Relaxed structures from a DFT study of Ta(NH2)I2 adsorbed on N-terminated ε-TaN(10-11)

They can include metastable forms and reference structures, such as a clean host or a free molecule. Learned potentials proposed many of the starting structures, and made any amorphous part.

A slab (H2I2N49Ta49), relaxed in rev-vdW-DF2 with the first 56 atoms held:
102
Lattice="10.7408 0 0 0 10.4199 0 0 0 25" pbc="T T F"
N 3.712 1.023 6
N 9.083 3.628 6
N 3.712 6.233 6
N 9.083 8.838 6
Ta 5.541 0 6.553
Ta 0.17 2.605 6.553
Ta 5.541 5.21 6.553
Ta 0.17 7.815 6.553
Ta 2.224 0 6.961
N 7.594 0.559 6.961
Ta 7.594 2.605 6.961
N 2.224 3.164 6.961
Ta 2.224 5.21 6.961
N 7.594 5.769 6.961
Ta 7.594 7.815 6.961
N 2.224 8.374 6.961
Ta 9.648 0 7.369
Ta 4.277 2.605 7.369
Ta 9.648 5.21 7.369
Ta 4.277 7.815 7.369
N 0.735 1.023 7.922
N 6.106 3.628 7.922
N 0.735 6.233 7.922
N 6.106 8.838 7.922
N 5.292 1.023 8.447
N 10.662 3.628 8.447
N 5.292 6.233 8.447
N 10.662 8.838 8.447
Ta 7.12 0 9
Ta 1.75 2.605 9
Ta 7.12 5.21 9
Ta 1.75 7.815 9
Ta 3.803 0 9.408
N 9.174 0.559 9.408
Ta 9.174 2.605 9.408
N 3.803 3.164 9.408
Ta 3.803 5.21 9.408
N 9.174 5.769 9.408
Ta 9.174 7.815 9.408
N 3.803 8.374 9.408
Ta 0.486 0 9.816
Ta 5.857 2.605 9.816
Ta 0.486 5.21 9.816
Ta 5.857 7.815 9.816
N 2.315 1.023 10.369
N 7.685 3.628 10.369
N 2.315 6.233 10.369
N 7.685 8.838 10.369
N 6.872 1.023 10.894
N 1.501 3.628 10.894
N 6.872 6.233 10.894
N 1.501 8.838 10.894
Ta 8.7 0 11.447
Ta 3.33 2.605 11.447
Ta 8.7 5.21 11.447
Ta 3.33 7.815 11.447
N 0.007 0.549 11.846
Ta 0.013 2.591 11.849
N 5.396 3.168 11.836
Ta 0.025 7.792 11.849
Ta 5.392 5.201 11.858
N 0.013 5.753 11.858
N 5.385 8.374 11.858
Ta 5.399 10.413 11.861
Ta 7.449 2.59 12.29
Ta 2.068 5.216 12.266
Ta 7.443 7.816 12.264
Ta 2.057 10.412 12.261
N 3.887 1.022 12.782
N 9.265 3.623 12.808
N 3.902 6.233 12.81
N 9.283 8.825 12.785
N 3.033 3.619 13.335
N 8.421 6.21 13.329
N 3.051 8.825 13.344
N 8.409 0.973 13.355
Ta 4.911 2.651 13.875
Ta 10.367 5.197 13.934
Ta 4.988 7.846 13.934
Ta 10.348 10.41 13.923
Ta 1.492 2.573 14.245
N 1.625 0.55 14.331
Ta 6.86 5.251 14.28
N 1.635 5.808 14.317
Ta 1.491 7.819 14.27
N 7.034 8.341 14.319
N 6.974 3.196 14.383
Ta 6.942 10.394 14.392
Ta 3.708 0.059 14.573
Ta 3.728 5.245 14.611
Ta 9.074 7.845 14.605
Ta 9.09 2.562 14.702
N 0.064 3.572 15.128
N 5.375 6.222 15.149
N 10.737 8.785 15.162
N 5.313 1.074 15.267
Ta 6.45 2.36 16.245
N 8.53 2.775 16.758
H 8.766 3.688 17.16
I 7.188 10.122 17.338
H 8.918 2.05 17.372
I 5.436 3.489 18.495

A slab (H2I2N49Ta49), relaxed in rev-vdW-DF2 with the first 56 atoms held:
102
Lattice="10.7408 0 0 0 10.4199 0 0 0 25" pbc="T T F"
N 3.712 1.023 6
N 9.083 3.628 6
N 3.712 6.233 6
N 9.083 8.838 6
Ta 5.541 0 6.553
Ta 0.17 2.605 6.553
Ta 5.541 5.21 6.553
Ta 0.17 7.815 6.553
Ta 2.224 0 6.961
N 7.594 0.559 6.961
Ta 7.594 2.605 6.961
N 2.224 3.164 6.961
Ta 2.224 5.21 6.961
N 7.594 5.769 6.961
Ta 7.594 7.815 6.961
N 2.224 8.374 6.961
Ta 9.648 0 7.369
Ta 4.277 2.605 7.369
Ta 9.648 5.21 7.369
Ta 4.277 7.815 7.369
N 0.735 1.023 7.922
N 6.106 3.628 7.922
N 0.735 6.233 7.922
N 6.106 8.838 7.922
N 5.292 1.023 8.447
N 10.662 3.628 8.447
N 5.292 6.233 8.447
N 10.662 8.838 8.447
Ta 7.12 0 9
Ta 1.75 2.605 9
Ta 7.12 5.21 9
Ta 1.75 7.815 9
Ta 3.803 0 9.408
N 9.174 0.559 9.408
Ta 9.174 2.605 9.408
N 3.803 3.164 9.408
Ta 3.803 5.21 9.408
N 9.174 5.769 9.408
Ta 9.174 7.815 9.408
N 3.803 8.374 9.408
Ta 0.486 0 9.816
Ta 5.857 2.605 9.816
Ta 0.486 5.21 9.816
Ta 5.857 7.815 9.816
N 2.315 1.023 10.369
N 7.685 3.628 10.369
N 2.315 6.233 10.369
N 7.685 8.838 10.369
N 6.872 1.023 10.894
N 1.501 3.628 10.894
N 6.872 6.233 10.894
N 1.501 8.838 10.894
Ta 8.7 0 11.447
Ta 3.33 2.605 11.447
Ta 8.7 5.21 11.447
Ta 3.33 7.815 11.447
Ta 0.029 7.789 11.847
N 0.009 0.55 11.851
Ta 0.007 2.598 11.858
N 5.379 3.165 11.859
Ta 5.391 5.205 11.854
N 0.016 5.748 11.86
N 5.382 8.365 11.857
Ta 5.399 10.41 11.866
Ta 7.426 2.598 12.283
Ta 2.071 5.212 12.261
Ta 7.442 7.816 12.262
Ta 2.066 10.418 12.266
N 3.897 1.031 12.796
N 9.248 3.633 12.797
N 3.899 6.232 12.788
N 9.291 8.822 12.781
N 8.437 6.226 13.304
N 3.058 8.824 13.339
N 8.438 0.972 13.383
N 3.019 3.609 13.377
Ta 4.91 2.618 13.905
Ta 10.343 5.185 13.936
Ta 4.968 7.832 13.936
Ta 10.368 10.374 13.903
N 1.629 0.552 14.334
Ta 1.471 2.568 14.267
N 6.938 3.251 14.326
Ta 6.89 5.291 14.262
N 1.619 5.783 14.318
Ta 1.525 7.797 14.262
N 7.044 8.349 14.332
Ta 6.878 10.375 14.301
Ta 3.741 0.036 14.592
Ta 3.664 5.287 14.623
Ta 9.104 7.814 14.59
Ta 9.016 2.589 14.666
N 0.027 8.759 15.15
N 0.007 3.538 15.154
N 5.385 6.215 15.152
N 5.378 1.009 15.348
N 4.584 3.661 15.932
Ta 6.615 2.352 16.193
H 3.929 3.159 16.543
H 5.111 4.338 16.514
I 8.697 0.532 16.76
I 6.653 3.347 18.74

A slab (H2I2N49Ta49), relaxed in rev-vdW-DF2 with the first 56 atoms held:
102
Lattice="10.7408 0 0 0 10.4199 0 0 0 25" pbc="T T F"
N 3.712 1.023 6
N 9.083 3.628 6
N 3.712 6.233 6
N 9.083 8.838 6
Ta 5.541 0 6.553
Ta 0.17 2.605 6.553
Ta 5.541 5.21 6.553
Ta 0.17 7.815 6.553
Ta 2.224 0 6.961
N 7.594 0.559 6.961
Ta 7.594 2.605 6.961
N 2.224 3.164 6.961
Ta 2.224 5.21 6.961
N 7.594 5.769 6.961
Ta 7.594 7.815 6.961
N 2.224 8.374 6.961
Ta 9.648 0 7.369
Ta 4.277 2.605 7.369
Ta 9.648 5.21 7.369
Ta 4.277 7.815 7.369
N 0.735 1.023 7.922
N 6.106 3.628 7.922
N 0.735 6.233 7.922
N 6.106 8.838 7.922
N 5.292 1.023 8.447
N 10.662 3.628 8.447
N 5.292 6.233 8.447
N 10.662 8.838 8.447
Ta 7.12 0 9
Ta 1.75 2.605 9
Ta 7.12 5.21 9
Ta 1.75 7.815 9
Ta 3.803 0 9.408
N 9.174 0.559 9.408
Ta 9.174 2.605 9.408
N 3.803 3.164 9.408
Ta 3.803 5.21 9.408
N 9.174 5.769 9.408
Ta 9.174 7.815 9.408
N 3.803 8.374 9.408
Ta 0.486 0 9.816
Ta 5.857 2.605 9.816
Ta 0.486 5.21 9.816
Ta 5.857 7.815 9.816
N 2.315 1.023 10.369
N 7.685 3.628 10.369
N 2.315 6.233 10.369
N 7.685 8.838 10.369
N 6.872 1.023 10.894
N 1.501 3.628 10.894
N 6.872 6.233 10.894
N 1.501 8.838 10.894
Ta 8.7 0 11.447
Ta 3.33 2.605 11.447
Ta 8.7 5.21 11.447
Ta 3.33 7.815 11.447
Ta 0.016 7.809 11.849
N 5.393 8.39 11.807
Ta 5.383 0.003 11.854
N 0.016 0.551 11.861
Ta 0.019 2.591 11.855
N 5.383 3.159 11.869
Ta 5.387 5.204 11.869
N 0.01 5.77 11.857
Ta 7.453 7.802 12.248
Ta 2.083 0.012 12.28
Ta 7.435 2.605 12.268
Ta 2.069 5.201 12.261
N 3.892 1.027 12.817
N 9.268 3.623 12.791
N 3.894 6.235 12.808
N 9.288 8.832 12.803
N 8.408 0.999 13.347
N 3.046 8.818 13.307
N 3.043 3.595 13.369
N 8.395 6.188 13.356
Ta 4.981 7.834 13.84
Ta 4.987 2.591 13.941
Ta 10.323 5.23 13.922
Ta 10.364 10.419 13.947
N 7.001 8.379 14.236
N 1.634 0.594 14.327
Ta 1.481 2.602 14.273
N 6.996 3.23 14.316
Ta 6.813 5.244 14.302
N 1.587 5.795 14.251
Ta 1.574 7.792 14.349
Ta 6.867 10.392 14.27
Ta 9.085 2.644 14.596
Ta 9.09 7.854 14.63
Ta 3.651 5.252 14.668
Ta 3.706 10.314 14.713
N 5.384 0.948 15.141
N 10.725 3.59 15.158
N 0.016 8.779 15.169
N 5.333 6.302 15.304
Ta 4.135 7.673 16.447
N 3.522 9.747 16.824
H 2.554 9.823 17.16
I 2.748 5.484 17.428
H 4.13 10.304 17.439
I 6.541 8.462 17.588

A slab (H2I2N49Ta49), relaxed in rev-vdW-DF2 with the first 56 atoms held:
102
Lattice="10.7408 0 0 0 10.4199 0 0 0 25" pbc="T T F"
N 3.712 1.023 6
N 9.083 3.628 6
N 3.712 6.233 6
N 9.083 8.838 6
Ta 5.541 0 6.553
Ta 0.17 2.605 6.553
Ta 5.541 5.21 6.553
Ta 0.17 7.815 6.553
Ta 2.224 0 6.961
N 7.594 0.559 6.961
Ta 7.594 2.605 6.961
N 2.224 3.164 6.961
Ta 2.224 5.21 6.961
N 7.594 5.769 6.961
Ta 7.594 7.815 6.961
N 2.224 8.374 6.961
Ta 9.648 0 7.369
Ta 4.277 2.605 7.369
Ta 9.648 5.21 7.369
Ta 4.277 7.815 7.369
N 0.735 1.023 7.922
N 6.106 3.628 7.922
N 0.735 6.233 7.922
N 6.106 8.838 7.922
N 5.292 1.023 8.447
N 10.662 3.628 8.447
N 5.292 6.233 8.447
N 10.662 8.838 8.447
Ta 7.12 0 9
Ta 1.75 2.605 9
Ta 7.12 5.21 9
Ta 1.75 7.815 9
Ta 3.803 0 9.408
N 9.174 0.559 9.408
Ta 9.174 2.605 9.408
N 3.803 3.164 9.408
Ta 3.803 5.21 9.408
N 9.174 5.769 9.408
Ta 9.174 7.815 9.408
N 3.803 8.374 9.408
Ta 0.486 0 9.816
Ta 5.857 2.605 9.816
Ta 0.486 5.21 9.816
Ta 5.857 7.815 9.816
N 2.315 1.023 10.369
N 7.685 3.628 10.369
N 2.315 6.233 10.369
N 7.685 8.838 10.369
N 6.872 1.023 10.894
N 1.501 3.628 10.894
N 6.872 6.233 10.894
N 1.501 8.838 10.894
Ta 8.7 0 11.447
Ta 3.33 2.605 11.447
Ta 8.7 5.21 11.447
Ta 3.33 7.815 11.447
N 0.01 0.545 11.85
N 5.393 3.183 11.804
Ta 5.386 0.002 11.856
Ta 0.019 2.59 11.852
Ta 5.386 5.222 11.865
N 0.018 5.753 11.858
Ta 0.022 7.798 11.853
N 5.397 8.38 11.861
Ta 7.451 2.581 12.26
Ta 2.077 5.221 12.288
Ta 7.459 7.821 12.278
Ta 2.057 10.404 12.263
N 3.867 1.018 12.767
N 9.27 3.613 12.806
N 3.893 6.242 12.823
N 9.283 8.842 12.789
N 3.062 8.828 13.345
N 8.425 0.973 13.355
N 3.042 3.6 13.371
N 8.443 6.188 13.38
Ta 4.917 2.622 13.789
Ta 10.383 5.176 13.918
Ta 4.997 7.863 13.936
Ta 10.351 10.397 13.923
Ta 1.464 2.563 14.247
N 6.967 3.139 14.242
Ta 6.847 0.046 14.299
N 1.628 0.543 14.34
N 1.648 5.812 14.325
Ta 1.498 7.815 14.26
N 7.007 8.478 14.28
Ta 6.865 5.193 14.364
Ta 3.722 0.089 14.594
Ta 9.089 7.804 14.649
Ta 9.053 2.55 14.7
Ta 3.781 5.205 14.673
N 0.023 3.555 15.146
N 5.361 6.27 15.136
N 0.008 8.766 15.163
N 5.329 1.158 15.337
Ta 6.306 2.744 16.139
N 8.358 2.766 16.805
I 8.219 6.395 16.917
H 8.738 3.619 17.238
H 8.675 1.956 17.346
I 4.009 3.902 17.435
